Relaxed surfaces of Zr2PbO2 (I4/mmm)

Miller indices refer to the conventional cell with roughly a = 3.7 Å, c = 11.8 Å. A slab's termination, or an adsorbate's site, needn't be the most stable one. Unless it was free, the lattice is the bulk crystal's, which may come from another functional.

A (103) slab (12 O, 6 Pb and 12 Zr atoms), relaxed in PBEsol:
30
Lattice="3.6643 0 0 -1.8322 8.0926 0 0 0 29.7919" pbc="T T F"
O 1.832 2.143 7.534
Pb 1.832 5.674 7.864
Zr 0 3.022 8.248
Zr 1.832 0.161 8.282
O 0 0.932 8.864
O 0 7.864 10.291
Zr 0 5.737 10.725
Pb 1.832 3.184 10.808
Zr 0 0.627 11.088
O 1.832 6.562 11.526
O 0 5.3 12.854
Zr 0 3.22 13.443
Pb 1.832 0.634 13.599
Zr 1.832 6.128 13.626
O 1.832 4.042 14.209
O 0 2.814 15.583
Zr 0 0.728 16.166
Pb 0 6.222 16.193
Zr 1.832 3.635 16.349
O 1.832 1.556 16.937
O 0 0.294 18.266
Zr 1.832 6.229 18.704
Pb 0 3.672 18.984
Zr 1.832 1.119 19.067
O 0 7.085 19.501
O 1.832 5.924 20.928
Zr 1.832 3.834 21.543
Zr 0 6.695 21.509
Pb 0 1.182 21.928
O 0 4.713 22.258

A (001) slab (12 O, 6 Pb and 12 Zr atoms), relaxed in PBEsol:
30
Lattice="3.6643 0 0 0 7.3286 0 0 0 32.8186" pbc="T T F"
Pb 0 0 7.513
O 1.832 3.666 8.351
Zr 1.832 1.995 9.347
Zr 1.832 5.335 9.35
O 0 2 10.406
O 0 5.33 10.407
O 1.832 0.001 10.535
Zr 0 0.003 11.448
Zr 0 3.663 11.739
Pb 1.832 1.829 13.425
Pb 1.832 5.499 13.415
Zr 0 7.314 15.219
Zr 0 3.682 15.311
O 0 1.82 16.411
O 1.832 3.676 16.407
O 0 5.511 16.42
O 1.832 7.314 16.399
Zr 1.832 1.814 17.508
Zr 1.832 5.511 17.599
Pb 0 3.668 19.393
Pb 0 7.326 19.403
Zr 1.832 1.834 21.079
Zr 1.832 5.494 21.371
O 0 5.495 22.283
O 1.832 0.167 22.411
O 1.832 3.496 22.413
Zr 0 0.161 23.469
Zr 0 3.502 23.472
O 0 1.831 24.468
Pb 1.832 5.497 25.306

A (105) slab (24 O, 12 Pb and 24 Zr atoms), relaxed in PBEsol:
60
Lattice="7.3286 0 0 -1.8322 10.9178 0 0 0 26.9609" pbc="T T F"
O 3.676 2.217 7.232
Pb 0.006 0.114 7.681
O 1.914 4.742 8.023
O 5.42 4.781 8.032
Zr 2.061 2.704 8.23
Zr 5.27 2.747 8.242
O 0.007 3.175 8.856
Zr 0.015 5.315 8.871
Zr 3.64 5.45 9.021
Pb 1.803 7.996 9.24
Pb 5.536 7.999 9.173
O 1.955 1.679 10.014
O 5.381 1.69 10.01
Zr -0.075 10.444 10.189
Zr 3.754 10.46 10.166
O 3.672 0.09 10.933
Zr 0.006 2.285 10.853
Zr 3.665 2.363 11.095
O 0.001 0.159 11.218
Pb 1.813 4.825 11.417
Pb 5.525 4.869 11.384
Zr 0.012 7.335 12.007
Zr 3.656 7.348 12.021
O -0.029 9.479 12.09
O 3.695 9.475 12.058
Zr 1.837 10.094 12.916
O 1.833 7.93 13.011
O 5.497 7.89 12.965
Zr 5.494 10.072 13.122
Pb 1.839 1.684 13.488
Pb 5.489 1.704 13.473
Zr 0.003 4.234 13.839
O 3.664 6.375 13.949
Zr 3.66 4.211 14.045
O 0 6.415 13.996
O 1.801 4.83 14.903
O 5.525 4.827 14.871
Zr 1.84 6.958 14.94
Zr 5.484 6.971 14.953
Pb 3.683 9.481 15.544
Pb -0.028 9.437 15.577
O -0.001 3.229 15.743
Zr 3.663 1.025 15.866
O 3.657 3.298 16.027
Zr -0.006 1.103 16.108
Zr 1.743 3.845 16.795
Zr 5.572 3.862 16.772
O 5.373 1.709 16.947
O 1.948 1.698 16.951
Pb 3.694 6.31 17.721
Pb -0.04 6.306 17.788
Zr 1.856 8.855 17.94
O -0.007 0.213 18.105
Zr 5.481 8.991 18.089
Zr 2.059 0.641 18.719
Zr 5.268 0.684 18.731
O 0.077 9.525 18.929
O 3.582 9.563 18.938
Pb -0.006 3.274 19.279
O 3.653 1.171 19.729

A (102) slab (28 O, 14 Pb and 28 Zr atoms), relaxed in PBEsol:
70
Lattice="7.3286 0 0 0 13.9578 0 0 0 25.915" pbc="T T F"
O 1.827 2.184 7.545
O 5.494 2.502 7.507
Pb 1.826 5.622 7.833
Zr 3.627 3.173 8.15
Zr 0.027 3.175 8.168
Zr 1.828 0.43 8.701
Zr 5.497 0.442 8.737
Pb 3.691 11.926 8.747
Pb 7.297 11.928 8.729
O 3.67 1.336 9.08
O 7.319 1.333 9.088
O 0.005 8.571 9.122
O 3.657 8.576 9.12
Zr 5.498 9.499 9.731
Zr 1.829 9.558 9.667
Zr 0.067 6.743 10.082
Zr 3.594 6.748 10.069
Pb 5.496 4.159 10.463
O 5.496 7.455 10.527
Pb 1.821 4.084 10.579
O 1.831 0.653 10.737
O 1.831 7.639 10.72
O 5.494 0.675 10.767
Zr 3.669 1.676 11.315
Zr 7.322 1.651 11.342
Zr 1.836 12.616 11.6
Zr 5.492 12.597 11.584
Pb 3.687 10.108 12.138
Pb 7.305 10.112 12.134
O 0.006 13.515 12.149
O 0.007 6.667 12.218
O 3.655 6.67 12.199
O 3.656 13.571 12.168
Zr 5.502 7.626 12.792
Zr 1.823 7.629 12.891
Zr 3.674 4.65 13.024
Zr 7.323 4.653 13.123
O 1.841 5.609 13.716
O 5.489 5.612 13.697
O 1.84 12.666 13.747
Pb 1.81 2.171 13.777
Pb 5.52 2.167 13.781
O 5.49 12.722 13.766
Zr 0.005 13.64 14.331
Zr 3.661 13.621 14.315
Zr 1.827 10.603 14.6
Zr 5.503 10.628 14.573
O 0.002 11.604 15.148
O 3.666 4.64 15.195
O 3.665 11.626 15.178
Pb 3.676 8.195 15.336
O 0.001 4.823 15.388
Pb 0 8.12 15.452
Zr 1.903 5.531 15.846
Zr 5.429 5.536 15.833
Zr 3.668 2.721 16.248
Zr 7.327 2.78 16.184
O 1.839 3.703 16.795
O 5.491 3.708 16.793
O 1.827 10.943 16.835
O 5.506 10.946 16.827
Pb 1.806 0.352 17.168
Pb 5.528 0.351 17.186
Zr 0 11.837 17.178
Zr 3.668 11.849 17.214
Zr 5.47 9.104 17.747
Zr 1.869 9.106 17.765
Pb 3.67 6.657 18.082
O 0.003 9.777 18.408
O 3.669 10.095 18.37
